Relaxed point defects in LaTa2O6 (R32)

Each is one defect in a periodic cell, named by the atoms that it adds and removes. Nearby atoms may have rearranged, and its site needn't be the most stable one. Unless it was free, the lattice is the bulk crystal's, which may come from another functional.

One O vacancy (La6O35Ta12), relaxed in r2SCAN:
53
Lattice="-2.7977 -1.6152 9.1104 -5.5954 -6.461 -4.5552 5.5954 -6.461 -4.5552" pbc="T T T"
O -0.354 -11.304 -4.572
O 1.491 -9.086 -4.589
La 0.061 -6.493 -4.561
O -1.29 -8.65 -4.534
O -3.161 -6.471 -4.543
O 2.644 -6.476 -4.55
Ta -0.003 -9.712 -3.42
Ta 2.811 -4.853 -3.411
O -2.62 -12.929 -2.295
O -1.489 -10.337 -2.273
O -5.408 -8.067 -2.282
O -1.488 -5.813 -2.294
O 4.111 -5.816 -2.282
O 1.31 -5.523 -2.306
O 0.175 -8.133 -2.224
O -4.279 -5.461 -2.25
Ta 0.006 -6.46 -1.155
Ta -2.79 -11.301 -1.139
Ta -5.593 -6.453 -1.14
O -4.067 -12.293 0.013
O -1.26 -11.884 -0.015
La -5.552 -9.736 0.017
O -3.039 -9.648 0.02
La -0.041 -9.643 -0.002
O 1.529 -7.082 -0.021
La -2.737 -4.821 -0.009
O -0.157 -4.839 -0.017
La 2.744 -4.847 0.022
O 1.516 -2.628 -0.004
O -1.3 -2.272 -0.013
O -1.298 -7.376 0.064
O -4.075 -6.984 0.052
Ta 2.805 -8.095 1.12
Ta 0.013 -3.228 1.143
Ta -2.807 -8.008 1.176
O -4.271 -4.275 2.2
O -5.42 -11.289 2.262
O -1.49 -8.945 2.305
O -4.284 -8.662 2.321
O 1.326 -8.73 2.274
O 1.314 -4.183 2.293
O -1.493 -3.96 2.251
Ta -5.595 -9.679 3.416
Ta 0.008 -9.698 3.398
Ta -2.804 -4.894 3.382
La 2.735 -8.086 4.524
O -4.064 -5.969 4.482
O -1.29 -5.509 4.497
O -3.124 -3.281 4.528
O -1.255 -1.083 4.528
Ta -5.599 -6.467 5.677
O -5.408 -4.811 6.751
O -1.484 -2.61 6.798
